Relaxed point defects in Ba2Y2O5 (C2/m)

Each is one defect in a periodic cell, named by the atoms that it adds and removes. Nearby atoms may have rearranged, and its site needn't be the most stable one. Unless it was free, the lattice is the bulk crystal's, which may come from another functional.

Rb in place of one Ba atom (Ba15O40RbY16, charge +1), loosely relaxed in HSE06:
72
Lattice="3.9297 -8.5982 -5.8923 -3.9297 -8.5982 5.8923 -12.3456 0 0.0025" pbc="T T T"
Rb -4.076 -8.601 -5.776
O 1.63 -8.599 -4.349
O -4.71 -10.904 -4.225
O -4.71 -6.295 -4.225
O -8.017 -10.735 -3.655
O -1.743 -8.601 -3.652
O -8.017 -6.469 -3.656
Y -2.505 -10.721 -3.52
Y -2.505 -6.48 -3.52
Y -8.603 -8.602 -3.322
Y 0.21 -12.887 -2.478
Y 0.285 -8.6 -2.525
Y 0.21 -4.313 -2.478
Y -5.915 -10.766 -2.421
Y -5.914 -6.435 -2.42
O -6.622 -12.888 -2.283
O -0.358 -10.728 -2.27
O -0.359 -6.472 -2.27
O -6.623 -4.313 -2.283
O -6.572 -8.6 -2.221
O -9.881 -12.87 -1.633
O -3.678 -10.693 -1.621
O -9.855 -8.602 -1.598
O -3.678 -6.511 -1.621
O -9.882 -4.334 -1.633
Ba -10.623 -10.774 -0.159
Ba -4.471 -8.602 -0.185
Ba -10.623 -6.428 -0.159
Ba -4.48 -12.889 -0.139
Ba -4.479 -4.312 -0.139
O -6.134 -14.981 -0.017
Ba -10.606 -14.822 -0.036
O -0.02 -12.874 -0.012
O -6.154 -10.751 -0.005
O -12.266 -8.601 0.042
O -6.153 -6.45 -0.004
O -0.021 -4.328 -0.012
Ba -10.605 -2.381 -0.035
O -6.134 -2.22 -0.016
Ba -1.7 -14.998 0.126
Ba -7.805 -12.877 0.114
Ba -1.671 -10.773 0.086
Ba -1.671 -6.429 0.087
Ba -7.805 -4.324 0.114
Ba -1.699 -2.202 0.127
Ba -7.839 -8.6 0.206
O -2.479 -12.895 1.594
O -8.644 -10.773 1.623
O -8.644 -6.425 1.623
O -2.479 -4.304 1.594
O -2.32 -8.601 1.792
Y -12.415 -8.602 2.213
O -5.815 -8.601 2.204
O -5.749 -12.922 2.263
O -11.942 -10.759 2.256
O -11.942 -6.444 2.256
O -5.749 -4.28 2.264
Y -6.437 -10.792 2.439
Y -6.436 -6.411 2.44
Y -12.589 -12.9 2.453
Y -12.589 -4.304 2.453
Y -3.861 -8.6 3.306
Y -9.871 -10.765 3.46
O -10.489 -8.601 3.504
Y -9.872 -6.437 3.461
O -4.403 -10.747 3.624
O -4.402 -6.453 3.623
O -7.618 -10.773 4.278
O -7.619 -6.432 4.278
O -14.619 -8.602 4.92
O -15.926 -8.6 5.694
Ba -8.538 -8.601 5.722

Rb in place of one Ba atom (Ba15O40RbY16, atomic moments summing to 0.9 μB), relaxed in HSE06:
72
Lattice="3.9297 -8.5982 -5.8923 -3.9297 -8.5982 5.8923 -12.3456 0 0.0025" pbc="T T T"
O -8.408 -8.599 -5.873
Rb -3.985 -8.546 -5.709
O -4.598 -10.885 -4.269
O 1.446 -8.593 -4.292
O -4.726 -6.285 -4.232
O -7.96 -10.747 -3.656
O -1.795 -8.612 -3.608
O -7.987 -6.457 -3.627
Y -8.63 -8.606 -3.466
Y -2.507 -6.45 -3.475
Y -2.469 -10.746 -3.361
Y -5.904 -10.772 -2.459
Y 0.239 -8.595 -2.455
Y -5.947 -6.439 -2.454
Y 0.246 -12.912 -2.442
Y 0.225 -4.296 -2.411
O -6.583 -12.889 -2.284
O -6.557 -8.616 -2.29
O -0.408 -6.447 -2.261
O -0.406 -10.759 -2.227
O -6.616 -4.289 -2.233
O -9.871 -12.9 -1.646
O -3.691 -10.737 -1.585
O -9.856 -8.61 -1.632
O -3.695 -6.487 -1.605
O -9.867 -4.308 -1.604
Ba -10.668 -10.757 -0.171
Ba -10.603 -15.084 -0.144
Ba -4.476 -12.892 -0.091
Ba -4.506 -8.608 -0.128
Ba -10.673 -6.469 -0.129
Ba -4.457 -4.405 -0.136
Ba -10.592 -2.109 -0.149
O -6.112 -14.956 0.023
O -12.332 -12.92 -0.001
O -6.167 -10.755 0.02
O -12.332 -8.598 0.007
O -6.175 -6.464 0.007
O -12.338 -4.291 -0.003
O -6.091 -2.184 -0.032
Ba -1.655 -15.049 0.126
Ba -7.851 -12.893 0.099
Ba -7.851 -8.605 0.117
Ba -1.663 -6.484 0.118
Ba -7.871 -4.388 0.142
Ba -1.694 -2.13 0.136
Ba -1.669 -10.744 0.175
O -2.469 -12.896 1.643
O -8.637 -10.751 1.597
O -2.503 -8.601 1.574
O -8.648 -6.456 1.613
O -2.475 -4.306 1.601
O -11.939 -10.757 2.238
O -5.744 -4.291 2.243
O -5.78 -12.887 2.306
O -5.807 -8.614 2.268
O -11.929 -6.442 2.265
Y -12.585 -12.913 2.446
Y -6.442 -10.757 2.448
Y -12.572 -4.293 2.411
Y -12.567 -8.592 2.472
Y -6.405 -6.455 2.454
Y -9.893 -10.743 3.355
Y -3.7 -8.606 3.431
Y -9.87 -6.442 3.447
O -4.389 -10.743 3.642
O -10.471 -8.602 3.555
O -4.357 -6.457 3.612
O -13.891 -8.607 4.196
O -7.769 -10.76 4.339
O -7.617 -6.431 4.276
Ba -8.491 -8.495 5.769
